Relaxed structures: I-42d AgInS2(110) on P4/nmm PrOI(001)

3 cells of AgInS2(110) on 8 of PrOI(001), with [1-10] along [100]; the film is strained by −1.2% and −2.5% in the plane and +2.3% along its normal. The learned potential PET-MAD placed the film on the substrate, for up to three pairs of terminations. DFT then relaxed up to 6 Å on each side of the interface, with the rest of the substrate held and the rest of the film rigid, and the same atoms of each slab alone.

The interface (33 Ag, 32 I, 33 In, 32 O, 32 Pr and 66 S atoms), relaxed in r2SCAN+rVV10:
228
Lattice="-8.2093 0 0 -4.1046 -16.4186 0 0 0 53.76" pbc="T T F"
I -10.259 -12.316 6.772
I -6.155 -12.316 6.772
I -10.259 -8.211 6.772
I -6.155 -8.211 6.772
I -6.155 -4.106 6.772
I -2.05 -4.106 6.772
I -6.155 -0.002 6.772
I -2.05 -0.002 6.772
Pr -8.206 -14.372 8.71
Pr -4.101 -14.372 8.71
Pr -8.206 -10.267 8.71
Pr -4.101 -10.267 8.71
Pr -8.206 -6.162 8.71
Pr -4.101 -6.162 8.71
Pr -8.206 -2.058 8.71
Pr -4.101 -2.058 8.71
O -10.259 -14.369 9.917
O -6.154 -14.369 9.917
O -8.205 -12.315 9.918
O -4.1 -12.315 9.918
O -10.259 -10.265 9.917
O -6.154 -10.265 9.917
O -8.205 -8.211 9.918
O -4.1 -8.211 9.918
O -6.154 -6.16 9.917
O -2.05 -6.16 9.917
O -8.205 -4.106 9.918
O -4.1 -4.106 9.918
O -6.154 -2.055 9.917
O -2.05 -2.055 9.917
O -8.205 -0.001 9.918
O -4.1 -0.001 9.918
Pr -10.262 -12.314 11.135
Pr -6.157 -12.314 11.135
Pr -6.157 -8.209 11.135
Pr -2.052 -8.209 11.135
Pr -6.157 -4.105 11.135
Pr -2.052 -4.105 11.135
Pr -6.157 0 11.135
Pr -2.052 0 11.135
I -8.209 -14.366 13.014
I -4.105 -14.366 13.014
I -8.209 -10.262 13.014
I -4.105 -10.262 13.014
I -8.209 -6.157 13.014
I -4.105 -6.157 13.014
I -8.209 -2.052 13.014
I -4.105 -2.052 13.014
I -10.262 -12.314 16.135
I -6.157 -12.314 16.135
I -6.157 -8.209 16.135
I -2.052 -8.209 16.135
I -6.157 -4.105 16.135
I -2.052 -4.105 16.135
I -6.157 0 16.135
I -2.052 0 16.135
Pr -8.209 -14.366 18.014
Pr -4.105 -14.366 18.014
Pr -8.209 -10.262 18.014
Pr -4.105 -10.262 18.014
Pr -8.209 -6.157 18.014
Pr -4.105 -6.157 18.014
Pr -8.209 -2.052 18.014
Pr -4.105 -2.052 18.014
O -10.259 -14.377 19.195
O -6.16 -14.38 19.203
O -8.21 -12.324 19.18
O -4.104 -12.321 19.168
O -10.261 -10.261 19.177
O -6.157 -10.261 19.165
O -8.209 -8.204 19.171
O -4.104 -8.201 19.175
O -6.156 -6.143 19.195
O -2.054 -6.147 19.188
O -8.208 -4.095 19.219
O -4.107 -4.099 19.212
O -6.161 -2.054 19.218
O -2.05 -2.05 19.211
O -8.21 -0.011 19.219
O -4.105 -0.001 19.217
Pr -10.266 -12.303 20.356
Pr -6.152 -12.304 20.351
Pr -10.26 -8.207 20.362
Pr -6.157 -8.207 20.357
Pr -6.155 -4.113 20.405
Pr -2.056 -4.113 20.391
Pr -6.158 -0.002 20.388
Pr -2.054 -0.003 20.396
I -4.13 -10.269 22.144
I -4.082 -14.309 22.234
I -8.171 -10.273 22.166
I -8.227 -6.225 22.238
I -8.239 -14.275 22.262
I -4.084 -6.222 22.27
I -4.102 -2.033 22.308
I -8.236 -2.049 22.371
S -6.119 -4.509 24.771
S -6.088 -15.922 24.917
S -10.197 -10.079 24.996
S -10.227 -15.799 25.284
S -2.006 -4.665 25.263
S -6.08 -10.15 25.371
In -8.038 -14.784 25.624
In -8.097 -3.505 25.59
Ag -4.168 -3.474 25.783
Ag -4.23 -14.643 25.86
In -3.941 -9.12 25.902
Ag -8.246 -9.01 25.951
Ag -6.071 -5.592 27
S -8.234 -12.925 27.241
Ag -10.19 -11.195 27.217
Ag -1.952 -0.194 27.306
In -6.194 -11.552 27.389
S -4.124 -7.247 27.444
In -2.033 -5.931 27.378
In -6.181 -0.577 27.43
S -4.042 -12.778 27.476
S -8.232 -1.923 27.451
S -8.094 -7.147 27.555
S -4.025 -1.769 27.568
S -6.165 -10.148 29.445
S -10.25 -15.587 29.473
Ag -8.192 -14.1 29.502
In -4.021 -14.145 29.535
S -10.14 -10.095 29.538
In -8.125 -8.652 29.521
Ag -4.068 -8.716 29.549
S -6.006 -4.688 29.506
S -2.026 -4.624 29.481
S -6.069 -15.518 29.582
Ag -8.086 -3.293 29.607
In -4.033 -3.219 29.554
S -4.004 -12.809 31.598
In -10.192 -11.407 31.648
S -8.108 -7.336 31.598
In -6.088 -5.934 31.648
S -4.004 -1.863 31.598
In -1.983 -0.461 31.648
S -8.181 -12.824 31.694
Ag -6.099 -11.382 31.658
S -4.076 -7.351 31.694
Ag -1.994 -5.909 31.658
S -8.181 -1.878 31.694
Ag -6.099 -0.436 31.658
S -6.13 -15.559 33.731
S -10.234 -10.086 33.731
S -6.13 -4.613 33.731
S -10.16 -15.546 33.829
In -8.141 -14.143 33.778
Ag -4.046 -14.121 33.765
S -6.056 -10.073 33.829
In -4.037 -8.67 33.778
Ag -8.151 -8.648 33.765
S -1.951 -4.6 33.829
In -8.141 -3.197 33.778
Ag -4.047 -3.175 33.765
S -8.108 -12.809 35.851
S -4.077 -12.824 35.946
Ag -10.203 -11.382 35.91
In -6.088 -11.407 35.901
S -8.181 -7.351 35.946
S -4.004 -7.336 35.851
Ag -6.099 -5.909 35.91
In -1.983 -5.934 35.901
S -8.108 -1.863 35.851
S -4.077 -1.878 35.946
In -6.088 -0.461 35.901
Ag -1.994 -0.436 35.91
S -10.234 -15.559 37.983
Ag -8.151 -14.121 38.017
In -4.037 -14.143 38.03
S -6.13 -10.086 37.983
In -8.141 -8.67 38.03
Ag -4.046 -8.648 38.017
S -2.025 -4.613 37.983
Ag -8.151 -3.175 38.017
In -4.037 -3.197 38.03
S -6.056 -15.546 38.081
S -10.16 -10.073 38.081
S -6.056 -4.6 38.081
S -4.004 -12.809 40.103
S -8.108 -7.336 40.103
S -4.004 -1.863 40.103
S -8.181 -12.824 40.198
In -10.192 -11.407 40.153
Ag -6.099 -11.382 40.162
S -4.076 -7.351 40.198
In -6.088 -5.934 40.153
Ag -1.994 -5.909 40.162
S -8.181 -1.878 40.198
In -1.983 -0.461 40.153
Ag -6.099 -0.436 40.162
Ag -4.059 -14.178 42.219
Ag -8.164 -8.706 42.219
Ag -4.059 -3.233 42.219
S -10.155 -15.585 42.339
S -6.155 -15.595 42.281
In -8.162 -14.154 42.264
S -10.259 -10.122 42.281
S -6.05 -10.112 42.339
In -4.057 -8.681 42.264
S -6.155 -4.649 42.281
S -1.946 -4.64 42.339
In -8.162 -3.208 42.264
S -8.163 -12.702 44.259
S -4.059 -7.229 44.259
S -8.163 -1.757 44.259
S -3.941 -12.825 44.393
In -6.005 -11.497 44.401
S -8.045 -7.353 44.393
In -1.9 -6.025 44.401
S -3.941 -1.88 44.393
In -6.005 -0.552 44.401
Ag -10.188 -11.108 44.691
Ag -6.084 -5.635 44.691
Ag -1.979 -0.162 44.691
Ag -7.978 -14.537 45.912
Ag -3.873 -9.064 45.912
Ag -7.978 -3.592 45.912
In -4.156 -14.658 45.998
In -8.26 -9.185 45.998
In -4.156 -3.713 45.998
S -10.206 -15.67 46.477
S -6.101 -10.197 46.477
S -1.996 -4.724 46.477
S -6.07 -15.596 47.008
S -10.175 -10.123 47.008
S -6.07 -4.65 47.008

The strained slab of I-42d AgInS2(110) alone (33 Ag, 33 In and 66 S atoms), relaxed in r2SCAN+rVV10:
132
Lattice="-8.2093 0 0 -4.1046 -16.4186 0 0 0 35.84" pbc="T T F"
S -6.122 -15.581 6.815
S -10.226 -10.109 6.816
S -6.122 -4.636 6.816
S -10.209 -15.67 7.337
S -6.104 -10.197 7.337
S -2 -4.724 7.337
In -8.05 -14.649 7.806
In -3.945 -9.177 7.806
In -8.05 -3.704 7.806
Ag -4.211 -14.544 7.908
Ag -8.315 -9.071 7.908
Ag -4.211 -3.598 7.908
Ag -10.204 -11.126 9.107
Ag -6.1 -5.653 9.108
Ag -1.995 -0.181 9.106
S -8.255 -12.826 9.426
In -6.183 -11.495 9.424
S -4.151 -7.353 9.425
In -2.078 -6.022 9.423
S -8.255 -1.88 9.426
In -6.183 -0.549 9.423
S -4.026 -12.707 9.555
S -8.13 -7.235 9.555
S -4.026 -1.762 9.555
S -10.245 -15.591 11.489
S -6.023 -15.601 11.534
S -10.128 -10.128 11.534
S -6.14 -10.117 11.489
S -6.023 -4.654 11.534
S -2.036 -4.645 11.489
Ag -8.124 -14.197 11.588
In -4.023 -14.152 11.558
In -8.128 -8.679 11.558
Ag -4.02 -8.723 11.587
Ag -8.125 -3.251 11.588
In -4.023 -3.206 11.558
S -4.005 -12.809 13.615
S -8.11 -7.336 13.615
S -4.005 -1.863 13.615
S -8.182 -12.824 13.711
In -10.193 -11.408 13.665
Ag -6.1 -11.382 13.675
S -4.077 -7.352 13.711
In -6.089 -5.935 13.665
Ag -1.995 -5.91 13.675
S -8.182 -1.879 13.711
In -1.984 -0.462 13.665
Ag -6.1 -0.437 13.675
S -6.13 -15.559 15.748
S -10.235 -10.086 15.748
S -6.13 -4.613 15.748
S -10.161 -15.546 15.846
In -8.142 -14.143 15.794
Ag -4.048 -14.121 15.782
S -6.057 -10.073 15.846
In -4.038 -8.67 15.794
Ag -8.152 -8.648 15.782
S -1.952 -4.6 15.846
In -8.142 -3.197 15.794
Ag -4.048 -3.175 15.782
S -8.11 -12.809 17.867
Ag -10.204 -11.382 17.927
In -6.089 -11.408 17.918
S -4.005 -7.336 17.867
Ag -6.1 -5.91 17.927
In -1.984 -5.935 17.918
S -8.11 -1.863 17.867
In -6.089 -0.462 17.918
Ag -1.995 -0.437 17.927
S -4.077 -12.824 17.963
S -8.182 -7.352 17.963
S -4.077 -1.879 17.963
S -10.235 -15.559 20
Ag -8.152 -14.121 20.034
In -4.038 -14.143 20.047
S -6.13 -10.086 20
In -8.142 -8.67 20.047
Ag -4.048 -8.648 20.034
S -2.026 -4.613 20
Ag -8.152 -3.175 20.034
In -4.038 -3.197 20.047
S -6.057 -15.546 20.098
S -10.161 -10.073 20.098
S -6.057 -4.6 20.098
S -4.005 -12.809 22.12
S -8.11 -7.336 22.12
S -4.005 -1.863 22.12
S -8.182 -12.824 22.215
In -10.193 -11.408 22.17
Ag -6.1 -11.382 22.179
S -4.077 -7.352 22.215
In -6.089 -5.935 22.17
Ag -1.995 -5.91 22.179
S -8.182 -1.879 22.215
In -1.984 -0.462 22.17
Ag -6.1 -0.437 22.179
Ag -4.06 -14.179 24.236
Ag -8.165 -8.706 24.236
Ag -4.06 -3.233 24.236
S -6.156 -15.595 24.298
In -8.163 -14.155 24.281
S -10.261 -10.122 24.298
In -4.058 -8.682 24.281
S -6.156 -4.649 24.298
In -8.163 -3.209 24.281
S -10.156 -15.586 24.356
S -6.051 -10.113 24.356
S -1.946 -4.64 24.356
S -8.164 -12.703 26.275
S -4.06 -7.23 26.275
S -8.164 -1.757 26.275
S -3.942 -12.826 26.41
In -6.006 -11.498 26.417
S -8.046 -7.353 26.41
In -1.901 -6.025 26.417
S -3.942 -1.88 26.41
In -6.006 -0.552 26.417
Ag -10.189 -11.108 26.708
Ag -6.085 -5.635 26.708
Ag -1.98 -0.162 26.708
Ag -7.979 -14.538 27.929
Ag -3.874 -9.065 27.929
Ag -7.979 -3.592 27.929
In -4.157 -14.659 28.014
In -8.261 -9.186 28.014
In -4.157 -3.713 28.014
S -10.207 -15.67 28.494
S -6.102 -10.197 28.494
S -1.997 -4.724 28.494
S -6.071 -15.596 29.025
S -10.175 -10.123 29.025
S -6.071 -4.65 29.025
